Relaxed crystal structures

Ba6PdCu (P-31c), relaxed in r2SCAN:
{"group": "P-31c", "cell": {"a": 7.915, "c": 15.217}, "sites": [["Ba", "12i", 0.0069, 0.3289, 0.1231], ["Pd", "2b", 0, 0, 0], ["Cu", "2c", "1/3", "2/3", 0.25]]}

BaPd (P63/mmc), relaxed in PBEsol:
{"group": "P6_3/mmc", "cell": {"a": 5.013, "c": 5.447}, "sites": [["Ba", "2c", "1/3", "2/3", 0.25], ["Pd", "2a", 0, 0, 0]]}

BaPd (Cmcm), relaxed in PBEsol:
{"group": "Cmcm", "cell": {"a": 4.357, "b": 11.592, "c": 4.578}, "sites": [["Ba", "4c", 0, 0.139, 0.25], ["Pd", "4c", 0, 0.4308, 0.25]]}

Ba2PdPt (P-3m1), relaxed in r2SCAN:
{"group": "P-3m1", "cell": {"a": 5.078, "c": 5.504}, "sites": [["Ba", "2d", "1/3", "2/3", 0.2563], ["Pd", "1a", 0, 0, 0], ["Pt", "1b", 0, 0, 0.5]]}

Ba2RhPd (P-3m1), relaxed in r2SCAN:
{"group": "P-3m1", "cell": {"a": 5.038, "c": 5.452}, "sites": [["Ba", "2d", "1/3", "2/3", 0.2635], ["Pd", "1a", 0, 0, 0], ["Rh", "1b", 0, 0, 0.5]]}

Ba2RhPd (Cm), relaxed in r2SCAN:
{"group": "Cm", "cell": {"a": 8.747, "b": 5.045, "c": 5.428, "beta": 90.03}, "sites": [["Ba", "2a", 0.3333, 0, 0.2635], ["Ba", "2a", 0.6663, 0, 0.7372], ["Pd", "2a", 0.0069, 0, 0], ["Rh", "2a", 0.9882, 0, 0.4999]]}

Ba2IrPd (P-3m1), relaxed in r2SCAN:
{"group": "P-3m1", "cell": {"a": 5.107, "c": 5.32}, "sites": [["Ba", "2d", "1/3", "2/3", 0.2685], ["Pd", "1a", 0, 0, 0], ["Ir", "1b", 0, 0, 0.5]]}

Ba4RhPd3 (P-3m1), relaxed in r2SCAN:
{"group": "P-3m1", "cell": {"a": 5.053, "c": 11.045}, "sites": [["Ba", "2d", "1/3", "2/3", 0.1122], ["Ba", "2d", "1/3", "2/3", 0.632], ["Rh", "1a", 0, 0, 0], ["Pd", "2c", 0, 0, 0.2473], ["Pd", "1b", 0, 0, 0.5]]}

Ba2RhPd (Pmma), relaxed in r2SCAN:
{"group": "Pmma", "cell": {"a": 4.647, "b": 4.63, "c": 11.434}, "sites": [["Ba", "2e", 0.25, 0, 0.1427], ["Pd", "2f", 0.25, 0.5, 0.9342], ["Ba", "2f", 0.25, 0.5, 0.6386], ["Rh", "2e", 0.25, 0, 0.4635]]}

Ba2RhPd (R-3m), relaxed in r2SCAN:
{"group": "R-3m", "cell": {"a": 5.029, "c": 62.638}, "sites": [["Rh", "9e", 0.5, 0, 0], ["Ba", "6c", 0, 0, 0.0322], ["Ba", "6c", 0, 0, 0.2358], ["Ba", "6c", 0, 0, 0.144], ["Pd", "6c", 0, 0, 0.4552], ["Pd", "3b", 0, 0, 0.5]]}
